Relaxed structures from a DFT study of an O vacancy near the interface of amorphous HfO2 on monolayer WS2

They can include metastable forms and reference structures, such as a clean host or a free molecule. Learned potentials proposed many of the starting structures, and made any amorphous part.

A reaction's end (H9Hf46O95S32W16, charge +1), relaxed in HSE06+D3(BJ):
198
Lattice="12.6808 0 0 0 10.9819 0 0 0 19.6542" pbc="T T T"
S 7.741 1.393 1.531
S 9.362 4.12 1.539
S 1.44 6.884 1.547
S 7.748 6.88 1.522
S 10.949 6.867 1.513
S 9.354 9.643 1.532
S 12.547 9.654 1.526
S 1.439 1.402 1.569
S 4.57 1.402 1.578
S 10.957 1.393 1.567
S 3.002 4.128 1.598
S 6.157 4.132 1.554
S 12.546 4.121 1.562
S 4.571 6.906 1.583
S 6.163 9.647 1.56
S 3.019 9.657 1.564
W 10.954 8.707 3.049
W 2.995 0.492 3.142
W 6.172 0.486 3.11
W 9.332 0.482 3.076
W 12.547 0.48 3.116
W 4.594 3.225 3.136
W 7.761 3.223 3.083
W 10.941 3.229 3.109
W 3.007 5.973 3.123
W 6.178 5.972 3.096
W 9.344 5.968 3.064
W 12.532 5.969 3.087
W 1.431 8.716 3.09
W 4.596 8.731 3.12
W 7.755 8.709 3.073
W 1.427 3.206 3.152
S 7.762 1.403 4.645
S 10.902 1.38 4.643
S 9.342 4.152 4.635
S 7.772 6.888 4.626
S 10.921 6.886 4.6
S 9.36 9.601 4.578
S 12.524 9.604 4.621
S 1.425 1.388 4.719
S 4.592 1.398 4.692
S 3.021 4.144 4.701
S 6.201 4.15 4.651
S 12.51 4.162 4.664
S 1.42 6.893 4.654
S 4.608 6.891 4.659
S 2.999 9.621 4.669
S 6.198 9.631 4.661
H 8.973 10.068 6.664
H 11.355 7.333 6.864
H 8.989 3.397 7.129
O 12.035 2.496 7.291
O 11.84 10.601 7.297
O 9.095 10.734 7.346
H 6.311 5.429 7.419
O 12.152 7.434 7.396
Hf 10.661 1.136 7.501
O 6.684 6.308 7.572
O 3.593 6.634 7.573
O 1.589 4.672 7.681
O 5.302 3.882 7.798
O 4.25 9.782 7.829
O 8.913 2.819 7.902
O 1.857 9.743 7.989
Hf 3.595 4.796 8.208
Hf 3.005 0.458 8.339
O 5.045 1.122 8.288
Hf 0.913 2.834 8.347
O 11.091 4.896 8.447
Hf 12.596 9.236 8.436
O 7.494 8.984 8.502
Hf 6.598 2.61 8.642
Hf 0.116 5.815 8.61
Hf 3.227 8.203 8.66
Hf 5.918 10.237 8.835
O 1.275 7.493 9.102
O 7.431 0.689 9.211
O 1.07 1.109 9.277
Hf 7.164 7.058 9.274
O 10.406 0.708 9.414
O 9.075 6.374 9.435
O 10.66 8.809 9.416
Hf 9.058 10.03 9.399
O 7.436 4.358 9.564
Hf 9.57 4.36 9.648
O 5.225 8.039 9.574
O 3.197 3.046 9.659
H 4.027 2.547 9.753
O 0.795 4.157 10.049
O 3.572 5.54 10.116
O 3.134 0.148 10.307
O 0.416 9.683 10.373
O 5.891 2.533 10.497
O 12.166 6.488 10.458
O 11.133 3.164 10.586
O 3.021 8.266 10.795
O 8.413 8.507 10.847
O 5.754 10.556 10.769
O 8.537 2.639 10.982
Hf 10.168 7.315 10.955
O 6.443 6.208 11.066
Hf 1.13 0.502 11.21
Hf 0.842 7.902 11.224
Hf 10.274 1.544 11.309
Hf 4.554 6.907 11.328
O 8.82 10.914 11.288
Hf 7.058 1.064 11.422
O 10.225 5.3 11.405
Hf 2.766 4.056 11.512
Hf 6.765 4.162 11.562
Hf 12.16 4.645 11.669
Hf 4.011 10.152 11.861
O 1.437 5.543 12.009
O 1.755 2.302 12.108
O 11.598 8.225 12.12
O 12.007 0.754 12.19
O 4.793 4.339 12.234
O 5.202 8.566 12.466
O 2.053 10.268 12.504
Hf 8.223 9.294 12.763
O 4.535 0.612 13.021
O 6.811 2.451 13.006
O 8.124 4.693 13.027
O 9.245 7.395 12.992
O 1.472 7.923 13.076
O 3.713 6.568 13.193
O 7.11 10.89 13.172
O 9.769 1.707 13.277
O 12.286 3.598 13.385
O 9.915 9.836 13.511
O 2.719 4.064 13.655
O 12.157 6.175 13.71
Hf 11.133 0.379 14.15
Hf 1.729 6.116 14.052
Hf 11.013 7.964 14.073
Hf 1.293 2.602 14.179
O 5.983 5.981 14.201
Hf 8.507 3.041 14.277
Hf 5.012 7.789 14.347
Hf 5.863 0.906 14.445
Hf 8.026 6.301 14.411
O 7.164 8.328 14.394
Hf 1.572 9.48 14.418
Hf 4.587 4.522 14.456
O 12.215 9.615 14.524
O 1.686 0.561 14.69
O 3.525 9.106 14.848
O 4.747 2.533 15.108
Hf 11.529 4.806 15.22
O 9.972 6.211 15.155
O 0.904 4.568 15.349
O 12.409 1.773 15.35
O 10.155 3.291 15.445
O 1.294 7.568 15.419
O 7.491 1.811 15.512
O 7.79 4.553 15.509
O 3.368 5.817 15.51
O 5.68 10.298 15.646
O 10.15 0.558 15.817
O 9.944 8.726 15.888
O 2.234 2.615 16.116
O 5.206 7.818 16.379
O 11.953 6.522 16.505
O 7.817 6.957 16.485
O 5.255 4.532 16.58
Hf 7.033 8.916 16.617
Hf 1.264 0.739 16.742
O 1.618 9.69 16.666
Hf 3.86 9.517 16.866
Hf 11.197 2.092 17.051
Hf 4.212 2.481 17.088
Hf 10.143 7.138 17.142
O 8.051 10.54 17.143
O 11.797 4.073 17.179
O 3.321 0.552 17.296
Hf 1.197 3.997 17.322
Hf 7.178 5.086 17.337
Hf 0.793 7.737 17.299
O 12.041 0.143 17.411
Hf 10.231 10.2 17.37
Hf 7.726 1.572 17.489
Hf 3.77 5.995 17.476
O 3.027 7.923 17.819
O 5.783 1.59 17.889
O 1.606 5.93 17.887
O 0.53 2.22 18.024
O 11.577 8.485 17.962
O 7.81 3.448 18.122
O 3.226 4.005 18.054
O 5.61 9.491 18.146
O 9.715 1.276 18.195
O 9.126 5.681 18.244
O 8.929 8.545 18.269
O 5.638 6.052 18.531
H 5.786 10.366 18.514
H 9.494 4.912 18.685
H 5.786 6.722 19.203
H 8.821 8.423 19.214
